Relaxed structures: In0.4375Ga0.5625Sb/In0.1875Al0.3125Ga0.5Sb on In0.375Al0.625Sb(001)

Each layer is strained to the substrate's lattice, and an alloy is one quasirandom cell.

Bulk In0.1875Al0.3125Ga0.5Sb, strained in its (001) plane (5 Al, 8 Ga, 3 In and 16 Sb atoms), relaxed in r2SCAN+rVV10:
32
Lattice="8.9095 0 0 0 8.9095 0 0 0 12.2234" pbc="T T T"
In 0.009 0.022 0.786
Al 4.447 0.022 0.799
Al 0.007 4.433 0.782
Ga 4.444 4.435 0.792
Sb 2.246 4.433 2.292
Sb 6.658 4.455 2.281
Sb 2.307 0.019 2.394
Sb 6.606 0 2.381
Ga 2.256 2.259 3.825
Ga 6.65 2.259 3.823
Al 2.257 6.65 3.83
Ga 6.65 6.651 3.828
Sb 0.009 2.309 5.25
Sb 4.442 2.24 5.346
Sb 8.898 6.59 5.279
Sb 4.465 6.673 5.379
Ga 0.012 4.432 6.839
Ga 4.445 4.439 6.847
In 0.015 0.01 6.855
Ga 4.444 0.021 6.856
Sb 6.674 4.369 8.302
Sb 6.592 0.093 8.406
Sb 2.24 4.453 8.362
Sb 2.322 8.908 8.469
Al 2.258 2.259 9.922
Ga 6.647 2.265 9.922
Al 2.266 6.649 9.925
In 6.649 6.652 9.929
Sb 8.897 2.309 11.372
Sb 4.463 2.252 11.479
Sb 0.086 6.599 11.457
Sb 4.374 6.665 11.567

A superlattice of the two layers (8 Al, 26 Ga, 14 In and 48 Sb atoms), relaxed in r2SCAN:
96
Lattice="8.9095 0 0 0 8.9095 0 0 0 37.1738" pbc="T T T"
Ga 4.481 4.475 0.807
In 8.881 4.471 0.81
Ga 4.482 8.89 0.825
In 8.882 8.89 0.805
Sb 2.327 4.534 2.341
Sb 6.578 4.454 2.426
Sb 2.312 8.822 2.366
Sb 6.597 0.004 2.452
Ga 6.624 2.246 3.939
Ga 2.278 6.662 3.915
Ga 6.637 6.667 3.924
In 2.268 2.237 3.954
Sb 0.002 6.602 5.351
Sb 8.797 2.315 5.463
Sb 4.458 6.68 5.473
Sb 4.554 2.225 5.587
Ga 4.483 4.488 7.006
Ga 8.87 4.494 6.991
Ga 4.491 8.873 7.01
In 8.872 8.877 7.014
Sb 2.232 4.458 8.439
Sb 2.332 0.002 8.525
Sb 6.663 4.554 8.549
Sb 6.574 8.808 8.636
In 6.625 2.248 10.187
In 2.295 2.254 10.183
In 2.281 6.661 10.181
Ga 6.616 6.658 10.176
Sb 8.8 6.681 11.66
Sb 0.006 2.226 11.78
Sb 4.555 6.667 11.863
Sb 4.461 2.237 11.98
Ga 4.491 4.489 13.417
In 8.872 4.496 13.402
Ga 4.492 8.871 13.421
In 8.872 8.866 13.403
Sb 2.325 4.564 14.928
Sb 2.316 8.791 14.946
Sb 6.582 4.46 15.044
Sb 6.594 8.905 15.063
In 2.272 2.234 16.495
Ga 6.62 2.242 16.538
Ga 2.286 6.664 16.536
Ga 6.635 6.669 16.549
Sb 8.819 2.309 18.026
Sb 0.006 6.605 17.963
Sb 4.459 6.681 18.11
Sb 4.531 2.225 18.174
Ga 4.473 4.469 19.61
Al 8.894 4.473 19.586
In 8.897 8.894 19.598
Al 4.475 8.894 19.655
Sb 2.245 4.459 21.08
Sb 6.666 4.477 21.128
Sb 2.3 8.907 21.198
Sb 6.618 8.89 21.243
Ga 2.256 2.263 22.616
Ga 6.656 2.261 22.653
Al 2.255 6.648 22.66
Ga 6.654 6.649 22.695
Sb 0.02 2.311 24.073
Sb 0 6.588 24.125
Sb 4.435 2.242 24.165
Sb 4.457 6.672 24.22
In 0.022 0.015 25.691
Ga 4.438 0.024 25.692
Ga 0.02 4.428 25.676
Ga 4.44 4.434 25.685
Sb 6.677 4.368 27.134
Sb 6.594 0.093 27.241
Sb 2.239 4.45 27.205
Sb 2.322 0 27.315
Al 2.254 2.261 28.763
Ga 6.65 2.268 28.758
Al 2.263 6.645 28.77
In 6.653 6.649 28.773
Sb 8.899 2.312 30.22
Sb 4.461 2.259 30.309
Sb 0.09 6.597 30.315
Sb 4.371 6.656 30.408
Al 4.443 0.029 31.837
In 0.015 0.029 31.866
Al 0.013 4.427 31.867
Ga 4.441 4.428 31.869
Sb 6.582 0.012 33.421
Sb 2.251 4.424 33.396
Sb 6.657 4.443 33.358
Sb 2.334 0.033 33.46
Ga 2.28 2.245 34.946
Ga 6.63 2.243 34.907
Al 2.279 6.671 34.897
Ga 6.629 6.668 34.86
Sb 8.9 2.228 36.317
Sb 8.883 6.682 36.265
Sb 4.465 2.237 36.508
Sb 4.486 6.675 36.461
